Relaxed point defects in In2AlN3 (I-4m2)

Each is one defect in a periodic cell, named by the atoms that it adds and removes. Nearby atoms may have rearranged, and its site needn't be the most stable one. Unless it was free, the lattice is the bulk crystal's, which may come from another functional.

One interstitial In atom (Al9In19N27, charge +2, atomic moments summing to 0.7 μB), loosely relaxed in r2SCAN+rVV10:
55
Lattice="10.0855 0 0 0 10.0855 0 5.0427 5.0427 7.2104" pbc="T T T"
Al 3.35 6.73 0.016
Al 10.091 6.731 0.013
N 1.675 3.341 0.92
N 5.04 3.291 0.88
N 8.396 3.291 0.879
N 1.676 6.712 0.95
N 1.674 10.074 0.924
N 5.04 10.126 0.885
N 8.395 10.123 0.885
N 5.071 6.717 0.99
N 8.369 6.715 0.984
In 1.685 1.667 2.273
In 5.066 1.67 2.283
In 8.39 1.669 2.279
In 4.846 4.79 2.29
In 8.609 4.791 2.286
In 1.683 5.021 2.262
In 1.685 8.398 2.269
In 4.841 8.64 2.299
In 8.615 8.634 2.297
In 6.727 6.719 2.406
N 3.302 5.032 3.636
N 6.721 4.974 3.595
N 10.146 5.034 3.637
N 3.3 8.418 3.648
N 10.152 8.418 3.649
N 6.723 8.466 3.602
N 3.373 11.765 3.579
N 6.727 11.764 3.613
N 10.076 11.766 3.577
In 10.102 6.717 4.919
In 13.445 6.717 4.918
In 10.086 10.108 4.923
In 13.462 10.108 4.927
In 10.084 13.424 4.917
In 13.463 13.423 4.92
In 6.731 10.128 4.983
In 6.732 13.396 4.981
In 6.733 6.709 5.14
N 11.775 6.729 6.238
N 11.773 10.087 6.238
N 11.773 13.465 6.229
N 5.01 6.727 6.277
N 8.456 6.728 6.282
N 5.036 10.103 6.29
N 8.431 10.102 6.291
N 5.036 13.443 6.284
N 8.431 13.443 6.287
Al 11.761 11.777 7.012
Al 5.041 5.05 7.193
Al 8.397 5.05 7.196
Al 11.761 5.058 7.167
Al 5.042 8.401 7.191
Al 8.397 8.402 7.194
Al 11.761 8.398 7.166

N in place of one Al atom (Al8In18N28, charge +2), loosely relaxed in r2SCAN+rVV10:
54
Lattice="10.0855 0 0 0 10.0855 0 5.0427 5.0427 7.2104" pbc="T T T"
Al 3.335 3.375 0.005
Al 6.727 3.372 0.013
Al 3.346 6.698 0.008
Al 6.717 6.697 0.013
Al 10.076 6.706 0.107
N 10.089 9.565 0.279
N 1.219 9.961 0.783
N 8.877 9.956 0.791
N 1.656 3.392 0.947
N 5.028 3.354 0.92
N 5.028 6.7 0.93
N 5.027 10.05 0.895
N 8.407 3.384 0.953
N 1.671 6.717 0.984
N 8.391 6.715 0.986
In 1.596 1.7 2.222
In 5.04 1.673 2.236
In 8.487 1.696 2.228
In 1.689 5.02 2.339
In 5.036 5.025 2.273
In 8.389 5.017 2.34
In 5.04 8.377 2.258
In 1.659 8.315 2.369
In 8.434 8.316 2.365
N 3.351 8.483 3.547
N 6.735 8.486 3.536
N 3.331 11.794 3.543
N 6.745 11.795 3.542
N 10.079 5.032 3.645
N 3.377 5.083 3.629
N 6.692 5.083 3.627
N 10.085 11.712 3.606
N 10.085 8.384 3.668
In 6.682 6.783 4.921
In 13.495 6.774 4.933
In 6.723 10.12 4.901
In 13.451 10.119 4.902
In 10.089 13.391 4.899
In 6.739 13.486 4.899
In 13.436 13.485 4.903
In 10.091 6.692 4.978
In 10.093 10.071 4.974
N 5.051 7.109 6.092
N 5.045 10.259 6.225
N 8.39 13.411 6.242
N 11.787 13.409 6.247
N 8.366 6.709 6.288
N 11.811 6.707 6.299
N 8.385 10.086 6.258
N 11.796 10.083 6.266
N 5.05 13.605 6.483
Al 8.452 5.003 7.07
Al 11.69 5.002 7.071
Al 5.032 8.556 7.163

N in place of one Al atom (Al8In18N28, charge -2), loosely relaxed in r2SCAN+rVV10:
54
Lattice="10.0855 0 0 0 10.0855 0 5.0427 5.0427 7.2104" pbc="T T T"
Al 3.438 0.017 0.011
Al 6.747 3.336 0.007
Al 3.388 3.398 0.004
Al 0.032 3.554 0.007
Al 3.334 6.736 0.005
Al 6.686 6.678 0.01
Al 9.993 6.754 0.12
N 8.373 9.736 0.578
N 1.72 3.443 0.96
N 5.066 3.355 0.959
N 8.418 3.357 0.97
N 1.644 6.734 0.954
N 5.008 6.693 0.966
N 8.318 6.666 1.034
N 5.116 10.043 0.952
N 1.906 10.059 0.969
In 1.681 1.642 2.143
In 8.456 1.539 2.175
In 5.091 1.654 2.293
In 5.04 5.023 2.323
In 1.693 5.081 2.325
In 5.043 8.376 2.329
In 8.457 8.418 2.295
In 1.73 8.465 2.252
In 8.347 4.982 2.365
N 3.364 11.657 3.549
N 10.127 11.741 3.531
N 3.361 4.976 3.629
N 10.072 5.044 3.619
N 3.353 8.275 3.619
N 10.136 8.397 3.595
N 6.781 8.503 3.564
N 6.754 11.895 3.644
N 6.681 5.106 3.694
In 13.331 13.309 4.838
In 10.006 13.38 4.846
In 10.152 6.739 4.909
In 13.479 9.971 4.905
In 10.11 10.089 4.887
In 6.715 10.156 4.923
In 6.783 6.824 4.973
In 13.593 6.57 5.059
In 6.607 13.557 5.075
N 5.133 7.279 6.042
N 8.429 10.115 6.247
N 11.674 13.346 6.196
N 11.801 6.69 6.277
N 8.497 6.763 6.272
N 11.78 10.052 6.258
N 5.034 10.279 6.268
N 8.404 13.451 6.256
N 4.831 13.49 6.428
N 14.242 14.718 6.695
Al 11.675 4.963 7.077

N in place of one Al atom (Al8In18N28, charge +3, atomic moments summing to 0.6 μB), loosely relaxed in r2SCAN+rVV10:
54
Lattice="10.0855 0 0 0 10.0855 0 5.0427 5.0427 7.2104" pbc="T T T"
Al 3.334 3.368 0.01
Al 6.728 3.365 0.017
Al 10.075 3.58 0.014
Al 3.347 6.697 0.014
Al 6.715 6.697 0.018
Al 10.078 6.715 0.108
N 10.1 9.591 0.261
N 1.233 9.973 0.779
N 8.887 9.979 0.785
N 5.027 3.337 0.916
N 5.029 6.697 0.934
N 5.017 10.048 0.899
N 1.645 3.366 0.951
N 8.417 3.363 0.956
N 1.669 6.718 0.987
N 8.396 6.718 0.987
In 5.043 1.666 2.241
In 1.607 1.693 2.262
In 8.49 1.691 2.26
In 1.681 5.014 2.338
In 5.034 5.014 2.254
In 8.392 5.015 2.339
In 5.038 8.373 2.253
In 8.436 8.32 2.364
In 11.738 8.314 2.372
N 6.726 8.481 3.546
N 6.745 11.785 3.543
N 3.382 5.056 3.617
N 6.681 5.057 3.616
N 3.356 8.477 3.559
N 10.09 11.708 3.628
N 3.343 11.788 3.554
N 10.078 5.031 3.651
N 10.082 8.392 3.673
In 6.764 6.763 4.858
In 13.404 6.753 4.867
In 6.739 10.124 4.905
In 13.442 10.122 4.91
In 10.089 13.39 4.912
In 6.753 13.468 4.897
In 13.429 13.472 4.91
In 10.083 6.695 4.98
In 10.092 10.068 4.996
N 5.042 7.272 5.941
N 5.05 10.252 6.227
N 8.389 13.406 6.248
N 8.354 6.701 6.292
N 11.815 6.699 6.301
N 8.381 10.079 6.274
N 11.801 10.077 6.281
N 11.789 13.409 6.257
N 5.058 13.624 6.47
Al 8.442 4.994 7.08
Al 11.675 4.996 7.077

N in place of one Al atom (Al8In18N28, charge +1, atomic moments summing to 0.8 μB), loosely relaxed in r2SCAN+rVV10:
54
Lattice="10.0855 0 0 0 10.0855 0 5.0427 5.0427 7.2104" pbc="T T T"
Al 3.332 3.379 0.005
Al 6.734 3.373 0.012
Al 3.339 6.696 0.014
Al 6.727 6.693 0.019
Al 10.075 6.726 0.11
N 10.084 9.673 0.171
N 8.816 9.934 0.832
N 1.271 9.957 0.804
N 1.654 3.402 0.949
N 5.029 3.36 0.921
N 5.03 6.698 0.93
N 5.021 10.047 0.881
N 8.41 3.39 0.956
N 1.673 6.701 0.995
N 8.391 6.69 0.997
In 1.589 1.677 2.194
In 5.04 1.665 2.227
In 8.49 1.664 2.196
In 5.038 5.029 2.281
In 8.46 8.341 2.34
In 1.636 8.357 2.333
In 5.043 8.382 2.259
In 1.685 5.023 2.351
In 8.393 5.014 2.354
N 3.34 8.475 3.534
N 6.748 8.476 3.527
N 3.325 11.798 3.533
N 6.749 11.794 3.533
N 3.378 5.079 3.636
N 6.693 5.077 3.635
N 10.082 11.713 3.602
N 10.08 5.018 3.664
N 10.091 8.356 3.689
In 6.687 6.788 4.921
In 13.489 6.782 4.929
In 6.723 10.111 4.889
In 13.454 10.112 4.89
In 10.088 13.381 4.92
In 6.717 13.475 4.91
In 13.459 13.477 4.916
In 10.091 6.681 5.001
In 10.091 10.06 4.962
N 5.048 7.136 6.077
N 5.047 10.275 6.217
N 8.38 13.409 6.25
N 8.366 6.713 6.296
N 11.815 6.706 6.309
N 8.386 10.087 6.253
N 11.797 10.083 6.26
N 11.797 13.407 6.255
N 5.05 13.579 6.483
Al 8.377 5.005 7.101
Al 11.757 5 7.111
Al 5.032 8.57 7.164

N in place of one Al atom (Al8In18N28, charge -1, atomic moments summing to 0.7 μB), loosely relaxed in r2SCAN+rVV10:
54
Lattice="10.0855 0 0 0 10.0855 0 5.0427 5.0427 7.2104" pbc="T T T"
Al 3.44 0.017 0.007
Al 3.332 6.734 0.005
Al 10.003 6.747 0.125
N 8.408 9.805 0.741
N 8.411 3.362 0.942
N 5.121 10.042 0.945
N 1.71 3.445 0.955
N 5.062 3.36 0.952
N 8.318 6.634 1.013
N 1.645 6.731 0.956
N 5.009 6.7 0.959
N 1.924 10.06 0.988
In 1.682 1.649 2.137
In 8.452 1.592 2.144
In 5.07 1.656 2.27
In 5.032 5.031 2.31
In 1.697 5.077 2.323
In 8.457 8.326 2.311
In 5.047 8.382 2.32
In 1.734 8.46 2.255
In 8.346 4.967 2.363
N 10.09 11.701 3.504
N 3.365 5.012 3.635
N 10.074 5.019 3.614
N 3.364 8.312 3.618
N 10.134 8.374 3.595
N 6.786 8.498 3.565
N 3.363 11.701 3.554
N 6.765 11.866 3.601
N 6.675 5.094 3.684
In 10.011 13.358 4.846
In 13.342 13.352 4.836
In 10.154 6.71 4.918
In 13.47 10.008 4.892
In 6.721 10.148 4.917
In 10.099 10.062 4.889
In 13.583 6.628 5.039
In 6.778 6.813 4.975
In 6.611 13.549 5.055
N 5.138 7.204 6.088
N 8.425 10.116 6.244
N 11.773 10.057 6.241
N 5.037 10.283 6.247
N 8.393 13.444 6.244
N 11.692 13.359 6.194
N 11.809 6.682 6.282
N 8.495 6.76 6.266
N 4.813 13.52 6.476
N 14.235 14.738 6.773
Al 11.707 15.047 7.106
Al 8.424 8.44 7.208
Al 11.777 8.384 7.198
Al 5.078 8.593 7.193
Al 11.721 11.719 7.209

N in place of one In atom (Al9In17N28, charge +2), loosely relaxed in r2SCAN+rVV10:
54
Lattice="10.0855 0 0 0 10.0855 0 5.0427 5.0427 7.2104" pbc="T T T"
Al 3.324 3.399 0.016
Al 3.317 6.704 0.012
N 5.033 3.35 0.933
N 8.319 3.364 0.906
N 5.025 6.717 0.93
N 8.313 6.691 0.888
N 1.674 10.083 0.946
N 5.056 10.079 0.946
N 8.425 10.076 0.94
N 1.581 3.321 1.017
N 1.572 6.747 1.011
In 8.378 8.416 2.247
In 1.734 1.644 2.284
In 8.405 1.641 2.268
In 5.107 1.682 2.282
In 1.63 5.038 2.292
In 5.019 5.037 2.265
In 8.344 5.033 2.284
In 1.718 8.433 2.277
In 5.087 8.389 2.275
N 3.33 5.046 3.569
N 6.68 5.044 3.606
N 10.022 5.054 3.644
N 3.379 8.396 3.579
N 6.78 8.414 3.611
N 3.4 11.786 3.582
N 6.799 11.762 3.619
N 10.284 8.929 4.012
N 10.301 11.272 3.987
N 10.63 10.098 4.61
In 3.465 10.086 4.836
In 6.718 6.714 4.926
In 13.467 6.703 4.893
In 6.722 13.455 4.93
In 13.464 13.471 4.898
In 10.068 6.79 4.982
In 6.858 10.078 4.977
In 10.069 13.397 4.979
N 11.416 10.1 5.764
N 11.781 6.702 6.224
N 11.776 13.491 6.227
N 5.036 6.738 6.254
N 8.387 6.747 6.279
N 5.021 10.096 6.255
N 8.395 13.447 6.281
N 5.037 13.461 6.255
N 8.325 10.093 6.425
Al 11.668 8.327 7.146
Al 11.656 11.851 7.137
Al 5.052 5.055 7.183
Al 8.419 5.053 7.208
Al 11.758 5.053 7.187
Al 15.08 8.407 7.2
Al 15.077 11.783 7.194

N in place of one In atom (Al9In17N28, charge -2), loosely relaxed in r2SCAN+rVV10:
54
Lattice="10.0855 0 0 0 10.0855 0 5.0427 5.0427 7.2104" pbc="T T T"
Al 3.388 3.329 0.007
Al 3.37 6.663 0.021
N 8.39 10.04 0.832
N 8.426 3.288 0.945
N 1.688 9.989 0.932
N 5.05 10.021 0.94
N 5.051 3.248 0.993
N 1.664 3.257 0.972
N 1.665 6.725 0.96
N 5.05 6.707 0.986
N 8.433 6.734 0.952
In 8.394 1.598 2.199
In 1.676 5.004 2.236
In 5.05 4.982 2.245
In 8.436 5.013 2.238
In 1.73 1.584 2.25
In 5.053 8.365 2.322
In 8.515 8.43 2.278
In 5.07 11.672 2.327
In 11.585 8.319 2.396
N 3.362 4.999 3.582
N 6.74 4.98 3.573
N 10.091 5.029 3.608
N 3.321 8.388 3.583
N 6.786 8.363 3.584
N 3.36 11.687 3.617
N 6.779 11.666 3.609
N 10.077 11.742 3.55
N 9.547 9.556 4.015
N 10.007 10.639 4.432
In 10.125 6.955 4.778
In 6.773 6.667 4.891
In 13.442 6.69 4.903
In 6.764 13.375 4.89
In 10.104 13.438 4.916
In 13.453 13.393 4.902
In 6.889 9.999 4.999
In 13.364 10.019 4.999
N 5.075 6.687 6.22
N 8.458 6.684 6.226
N 11.753 6.704 6.229
N 5.073 10.044 6.247
N 5.072 13.409 6.216
N 8.431 13.401 6.249
N 11.774 13.402 6.242
N 11.862 10.037 6.428
N 8.319 10.039 6.508
Al 11.745 5.011 7.15
Al 5.054 8.367 7.195
Al 11.75 8.392 7.195
Al 5.061 11.725 7.198
Al 11.757 11.694 7.202
Al 5.057 15.086 7.166
Al 8.43 15.075 7.185

N in place of one In atom (Al9In17N28, charge +3, atomic moments summing to 0.7 μB), loosely relaxed in r2SCAN+rVV10:
54
Lattice="10.0855 0 0 0 10.0855 0 5.0427 5.0427 7.2104" pbc="T T T"
Al 3.38 0.011 0.004
Al 3.32 3.315 0.062
Al 3.318 6.791 0.059
N 5.031 3.357 0.921
N 8.332 3.36 0.9
N 5.025 6.712 0.918
N 8.327 6.69 0.882
N 8.43 10.076 0.936
N 1.603 3.33 1.01
N 1.597 6.739 1.003
N 1.675 10.084 0.957
N 5.059 10.079 0.951
In 8.387 8.418 2.236
In 1.74 1.641 2.295
In 8.413 1.637 2.261
In 5.106 1.683 2.281
In 1.638 5.038 2.316
In 5.024 5.037 2.269
In 8.348 5.031 2.274
In 1.726 8.438 2.287
In 5.088 8.39 2.276
N 3.342 5.046 3.573
N 6.688 5.042 3.594
N 10.022 5.055 3.638
N 3.381 8.395 3.588
N 6.791 8.392 3.601
N 3.401 11.79 3.59
N 6.805 11.776 3.61
N 10.245 8.924 4.006
N 10.268 11.279 3.979
N 10.602 10.097 4.599
In 3.448 10.088 4.841
In 6.72 6.698 4.92
In 13.475 6.7 4.901
In 6.785 10.077 4.899
In 6.723 13.465 4.924
In 13.474 13.476 4.907
In 10.079 6.776 4.982
In 10.08 13.412 4.979
N 11.393 10.098 5.753
N 11.786 6.698 6.223
N 5.046 10.095 6.246
N 11.782 13.496 6.227
N 5.049 6.735 6.255
N 8.391 6.737 6.269
N 5.05 13.462 6.257
N 8.398 13.46 6.273
N 8.2 10.096 6.489
Al 11.669 11.865 7.14
Al 5.056 5.055 7.183
Al 11.764 5.054 7.19
Al 11.679 8.312 7.152
Al 15.091 8.399 7.195
Al 15.09 11.788 7.189

N in place of one In atom (Al9In17N28, charge +1, atomic moments summing to 0.6 μB), loosely relaxed in r2SCAN+rVV10:
54
Lattice="10.0855 0 0 0 10.0855 0 5.0427 5.0427 7.2104" pbc="T T T"
Al 3.322 3.397 0.009
Al 3.318 6.701 0.011
N 5.027 3.349 0.934
N 8.307 3.366 0.884
N 5.019 6.722 0.937
N 8.301 6.68 0.864
N 1.673 10.093 0.935
N 5.048 10.081 0.946
N 1.584 3.321 1.001
N 1.575 6.751 1.01
N 8.413 10.064 0.959
In 1.705 1.648 2.296
In 8.425 1.649 2.284
In 5.1 1.681 2.284
In 1.621 5.034 2.289
In 5.014 5.036 2.266
In 8.342 5.034 2.272
In 1.742 8.445 2.271
In 5.102 8.396 2.278
In 8.44 8.386 2.3
N 3.324 5.043 3.571
N 6.677 5.049 3.604
N 10.014 5.027 3.632
N 3.402 8.399 3.583
N 6.774 8.424 3.612
N 3.394 11.78 3.583
N 6.79 11.768 3.617
N 10.415 8.937 3.986
N 10.318 11.281 4.009
N 10.661 10.105 4.639
In 6.717 6.724 4.924
In 13.448 6.706 4.897
In 10.043 6.81 4.924
In 3.448 10.084 4.86
In 6.721 13.459 4.929
In 13.448 13.464 4.903
In 6.856 10.084 4.975
In 10.056 13.369 4.959
N 11.427 10.111 5.816
N 11.75 6.695 6.214
N 11.759 13.489 6.231
N 5.026 6.732 6.252
N 8.387 6.747 6.278
N 5.033 10.096 6.256
N 8.39 13.447 6.288
N 5.031 13.462 6.254
N 8.337 10.093 6.415
Al 11.658 8.332 7.13
Al 11.65 11.841 7.133
Al 5.038 5.052 7.192
Al 8.415 5.058 7.202
Al 11.751 5.05 7.192
Al 15.076 8.407 7.195
Al 15.072 11.781 7.196

N in place of one In atom (Al9In17N28, charge -1, atomic moments summing to 0.7 μB), loosely relaxed in r2SCAN+rVV10:
54
Lattice="10.0855 0 0 0 10.0855 0 5.0427 5.0427 7.2104" pbc="T T T"
Al 6.706 3.295 0.041
Al 6.695 6.745 0.053
N 1.664 3.305 0.914
N 1.643 6.687 0.915
N 8.395 6.695 0.948
N 1.672 10.017 0.926
N 5.028 10.037 0.942
N 8.382 10.025 0.906
N 5.035 3.28 0.968
N 8.407 3.277 0.976
N 5.018 6.718 0.98
In 1.759 1.645 2.21
In 1.664 5.003 2.237
In 5.067 1.616 2.308
In 5.034 4.999 2.254
In 8.416 5.004 2.276
In 11.587 8.317 2.299
In 5.008 8.383 2.32
In 8.415 11.659 2.292
In 8.533 8.386 2.351
N 3.343 5.013 3.576
N 6.714 4.99 3.583
N 10.09 5.011 3.624
N 3.244 8.384 3.572
N 6.74 8.365 3.579
N 3.368 11.735 3.597
N 6.746 11.698 3.615
N 10.168 11.654 3.57
N 10.539 10.404 4.227
N 9.719 9.492 4.286
In 10.106 6.896 4.803
In 6.731 6.677 4.897
In 13.433 6.694 4.898
In 13.339 10.054 4.914
In 6.732 13.391 4.908
In 10.097 13.384 4.915
In 13.443 13.419 4.906
In 6.852 10.017 4.962
N 5.041 6.692 6.23
N 8.437 6.703 6.207
N 11.749 6.708 6.231
N 5.018 10.043 6.207
N 5.043 13.417 6.234
N 8.419 13.413 6.239
N 11.764 13.421 6.249
N 8.368 10.066 6.395
N 11.912 10.072 6.504
Al 5.024 8.377 7.183
Al 8.427 8.408 7.171
Al 5.019 11.713 7.175
Al 8.399 11.714 7.198
Al 5.027 15.092 7.183
Al 8.418 15.089 7.173
Al 11.739 15.099 7.186

Al in place of one N atom (Al10In18N26, charge +2), relaxed in r2SCAN+rVV10:
54
Lattice="10.0855 0 0 0 10.0855 0 5.0427 5.0427 7.2104" pbc="T T T"
Al 6.745 0.027 0.002
Al 6.749 3.349 0.007
Al 6.733 6.734 0.048
Al 10.059 6.723 0.033
Al 3.3 6.742 0.223
N 1.717 10.006 0.824
N 1.725 3.404 0.861
N 5.048 3.36 0.925
N 8.41 3.367 0.929
N 5.043 10.073 0.922
N 8.397 10.051 0.899
N 1.622 6.705 1.032
N 5.016 6.713 0.961
N 8.404 6.702 0.995
In 1.556 1.641 2.131
In 8.782 1.647 2.131
In 5.075 1.673 2.267
In 1.693 4.989 2.309
In 5.027 5.033 2.279
In 8.437 5.006 2.295
In 1.678 8.443 2.293
In 5.023 8.404 2.271
In 8.43 8.422 2.269
N 6.72 8.362 3.542
N 3.293 11.766 3.513
N 3.373 5.027 3.621
N 10.105 4.978 3.641
N 6.722 5.099 3.554
N 3.361 8.414 3.607
N 10.089 8.463 3.628
N 6.984 11.788 3.694
In 6.516 3.563 4.91
In 6.741 6.732 4.918
In 10.135 6.719 4.904
In 13.465 6.721 4.919
In 6.532 9.912 4.882
In 10.277 10.108 4.923
In 13.435 10.104 4.895
In 10.282 13.405 4.949
In 13.419 13.412 4.908
Al 8.362 11.807 4.968
N 8.348 10.265 6.135
N 8.442 6.732 6.219
N 8.328 13.312 6.179
N 5.065 6.737 6.253
N 11.791 6.737 6.257
N 5 10.111 6.267
N 11.829 10.099 6.315
N 4.985 13.428 6.275
N 11.826 13.46 6.341
Al 5.029 5.04 7.19
Al 8.42 5.035 7.159
Al 5.038 8.42 7.195
Al 8.428 8.398 7.175

Al in place of one N atom (Al10In18N26, charge +4), relaxed in r2SCAN+rVV10:
54
Lattice="10.0855 0 0 0 10.0855 0 5.0427 5.0427 7.2104" pbc="T T T"
Al 3.378 3.392 0.012
Al 6.702 3.401 0.013
Al 3.361 6.742 0.004
Al 6.701 6.746 0.006
Al 3.359 0.064 0.057
Al 6.716 0.06 0.054
N 1.671 3.403 0.938
N 8.405 3.396 0.934
N 1.672 6.684 0.911
N 5.029 6.741 0.942
N 8.393 6.683 0.906
N 5.038 3.386 0.954
N 5.036 10.117 0.987
N 1.509 10.087 1.127
N 8.595 10.089 1.135
In 5.04 1.727 2.306
In 8.323 1.872 2.342
In 8.407 5.049 2.295
In 1.689 5.052 2.299
In 5.044 5.069 2.295
In 1.913 8.183 2.313
In 8.189 8.184 2.306
In 5.047 8.413 2.293
Al 10.095 9.986 2.285
In 1.748 1.885 2.36
N 10.085 8.574 3.482
N 3.355 5.074 3.607
N 6.734 5.073 3.601
N 10.086 5.095 3.634
N 3.359 11.805 3.645
N 6.72 11.802 3.64
N 3.422 8.433 3.673
N 6.673 8.427 3.662
In 6.727 6.727 4.936
In 13.466 6.729 4.94
In 6.706 10.108 4.938
In 13.467 10.115 4.949
In 6.722 13.495 4.926
In 13.451 13.496 4.935
In 10.099 6.798 4.959
In 10.085 10.182 5.047
In 10.087 3.581 5.107
N 5.056 6.766 6.259
N 8.404 6.755 6.289
N 11.791 6.758 6.296
N 5.05 10.121 6.268
N 8.388 10.122 6.257
N 11.779 10.126 6.26
N 5.048 13.479 6.255
N 8.368 13.509 6.324
N 11.803 13.511 6.333
Al 5.043 5.084 7.031
Al 5.039 8.445 7.192
Al 5.036 11.792 7.194

Al in place of one N atom (Al10In18N26, charge -2), loosely relaxed in r2SCAN+rVV10:
54
Lattice="10.0855 0 0 0 10.0855 0 5.0427 5.0427 7.2104" pbc="T T T"
Al 6.704 6.737 0.01
Al 10.069 6.738 0.036
Al 3.389 3.333 0.103
Al 3.372 6.735 0.087
Al 3.38 10.109 0.094
N 8.4 3.545 0.655
N 8.376 9.91 0.688
N 1.683 3.336 0.937
N 5.096 3.325 1.01
N 1.66 6.721 0.987
N 5.062 6.721 1.022
N 8.378 6.724 0.983
N 1.684 10.078 0.95
N 5.082 10.088 1.007
In 8.744 1.7 1.543
In 1.691 5.009 2.289
In 5.072 5.025 2.326
In 8.436 4.971 2.295
In 1.693 8.42 2.309
In 5.078 8.404 2.34
In 8.441 8.473 2.305
In 5.132 1.665 2.376
In 11.511 11.758 2.418
N 3.333 11.766 3.54
N 3.376 5.036 3.626
N 6.749 5.047 3.64
N 10.113 5.059 3.61
N 3.383 8.414 3.639
N 10.113 8.369 3.628
N 6.757 8.398 3.655
Al 8.392 11.768 3.831
N 6.565 11.755 3.932
In 10.093 6.704 4.921
In 13.456 6.717 4.937
In 13.431 10.129 4.923
In 10.043 10.153 4.887
In 10.075 13.35 4.867
In 13.424 13.403 4.916
In 6.788 6.713 4.96
In 6.786 9.977 5.101
In 6.755 13.545 5.079
N 11.72 10.134 6.23
N 11.727 13.427 6.231
N 5.068 6.734 6.284
N 8.453 6.726 6.321
N 11.768 6.733 6.27
N 5.038 10.146 6.259
N 5.027 13.421 6.261
N 8.43 13.49 6.434
N 8.456 10.048 6.488
Al 5.107 8.5 7.143
Al 11.723 8.462 7.141
Al 11.717 5.003 7.151
Al 5.098 15.056 7.164

Al in place of one N atom (Al10In18N26, charge +3, atomic moments summing to 0.6 μB), loosely relaxed in r2SCAN+rVV10:
54
Lattice="10.0855 0 0 0 10.0855 0 5.0427 5.0427 7.2104" pbc="T T T"
Al 3.372 0.061 0.043
Al 6.714 0.056 0.046
Al 3.38 3.403 0.016
Al 6.7 3.408 0.014
Al 6.713 6.749 0.019
Al 3.356 6.752 0.018
N 1.668 3.412 0.944
N 8.404 3.403 0.935
N 1.664 6.683 0.931
N 8.408 6.675 0.925
N 5.037 3.392 0.964
N 5.031 6.74 0.954
N 5.037 10.129 1
N 1.51 10.07 1.088
N 8.565 10.063 1.075
Al 10.077 9.99 2.237
In 5.043 1.733 2.313
In 1.724 1.872 2.349
In 8.36 1.857 2.327
In 8.421 5.046 2.316
In 1.674 5.055 2.323
In 5.044 5.07 2.307
In 1.892 8.204 2.316
In 8.196 8.198 2.302
In 5.041 8.421 2.288
N 10.081 8.627 3.497
N 3.354 5.07 3.615
N 6.733 5.076 3.608
N 3.345 11.801 3.635
N 6.742 11.807 3.627
N 10.085 5.076 3.669
N 3.414 8.43 3.665
N 6.672 8.429 3.654
In 6.733 6.735 4.936
In 13.454 6.732 4.939
In 6.719 10.114 4.934
In 13.459 10.112 4.948
In 6.75 13.491 4.933
In 13.43 13.485 4.943
In 10.094 6.787 4.966
In 10.088 10.312 5.055
In 10.103 13.494 5.068
N 5.053 13.456 6.232
N 5.053 6.766 6.251
N 8.399 6.768 6.295
N 11.788 6.768 6.297
N 5.053 10.119 6.257
N 8.384 10.126 6.27
N 11.788 10.125 6.276
N 8.367 13.516 6.351
N 11.821 13.514 6.369
Al 5.036 5.066 6.994
Al 5.037 8.446 7.19
Al 5.039 11.784 7.195

Al in place of one N atom (Al10In18N26, charge +1, atomic moments summing to 0.6 μB), loosely relaxed in r2SCAN+rVV10:
54
Lattice="10.0855 0 0 0 10.0855 0 5.0427 5.0427 7.2104" pbc="T T T"
Al 6.75 3.349 0.003
Al 6.731 6.734 0.047
Al 10.059 6.723 0.042
Al 3.304 6.745 0.213
N 1.728 3.406 0.849
N 1.728 10.022 0.826
N 5.049 3.37 0.907
N 8.405 3.352 0.943
N 8.394 10.049 0.894
N 5.047 10.077 0.909
N 1.627 6.71 1.034
N 5.016 6.718 0.964
N 8.401 6.701 1.002
In 8.752 1.625 2.171
In 1.592 1.666 2.18
In 5.094 1.682 2.264
In 1.691 4.981 2.307
In 5.021 5.03 2.275
In 8.428 5 2.3
In 5.026 8.416 2.267
In 8.429 8.429 2.273
In 1.69 8.454 2.289
N 6.717 8.365 3.547
N 3.357 11.76 3.532
N 3.371 5.028 3.623
N 10.099 4.977 3.637
N 6.709 5.104 3.557
N 3.368 8.411 3.61
N 10.099 8.457 3.624
N 6.917 11.793 3.717
In 6.498 3.561 4.907
In 6.739 6.734 4.92
In 10.135 6.711 4.896
In 13.467 6.718 4.918
In 6.512 9.917 4.883
In 10.27 10.135 4.89
In 13.437 10.106 4.899
Al 8.343 11.796 4.946
In 10.334 13.346 4.884
In 13.418 13.407 4.913
N 8.334 10.266 6.145
N 8.443 6.736 6.207
N 8.332 13.307 6.157
N 5.063 6.736 6.252
N 11.79 6.738 6.251
N 4.993 10.103 6.288
N 11.819 10.098 6.311
N 4.984 13.433 6.295
N 11.829 13.461 6.353
Al 8.428 5.035 7.147
Al 15.12 5.049 7.202
Al 11.786 5.068 7.205
Al 8.428 8.406 7.163
Al 15.123 8.41 7.208

Al in place of one N atom (Al10In18N26, charge -1, atomic moments summing to 0.6 μB), loosely relaxed in r2SCAN+rVV10:
54
Lattice="10.0855 0 0 0 10.0855 0 5.0427 5.0427 7.2104" pbc="T T T"
Al 6.713 6.722 0.022
Al 10.072 6.715 0.029
Al 3.389 3.337 0.084
Al 3.361 6.727 0.084
Al 3.364 10.122 0.103
N 8.399 3.54 0.671
N 8.372 9.896 0.697
N 5.084 3.342 1.001
N 1.683 3.351 0.971
N 1.657 6.702 0.99
N 5.053 6.708 1.009
N 8.391 6.699 0.985
N 1.667 10.064 0.957
N 5.069 10.091 1.006
In 8.705 1.68 1.504
In 1.702 5.019 2.325
In 5.069 5.028 2.334
In 8.439 4.956 2.311
In 1.689 8.403 2.311
In 5.059 8.398 2.325
In 8.428 8.432 2.289
In 5.116 1.675 2.36
In 11.57 11.724 2.402
N 3.386 5.037 3.648
N 6.745 5.04 3.645
N 10.117 5.083 3.632
N 3.376 8.402 3.638
N 6.746 8.385 3.631
N 10.093 8.398 3.622
N 3.35 11.764 3.566
Al 8.469 11.873 3.837
N 6.644 11.75 3.853
In 10.082 6.743 4.931
In 13.44 10.109 4.928
In 10.115 10.17 4.878
In 13.419 13.406 4.928
In 6.777 6.712 4.954
In 13.453 6.719 4.95
In 6.76 9.98 5.034
In 10.059 13.441 4.968
In 6.737 13.534 5.07
N 5.056 10.132 6.244
N 11.74 10.128 6.24
N 5.066 6.727 6.295
N 8.435 6.731 6.318
N 11.761 6.733 6.277
N 5.027 13.401 6.258
N 11.735 13.423 6.259
N 8.436 10.057 6.39
N 8.39 13.494 6.457
Al 5.104 8.494 7.15
Al 11.723 8.463 7.147
Al 5.092 15.042 7.158
Al 11.71 15.093 7.161
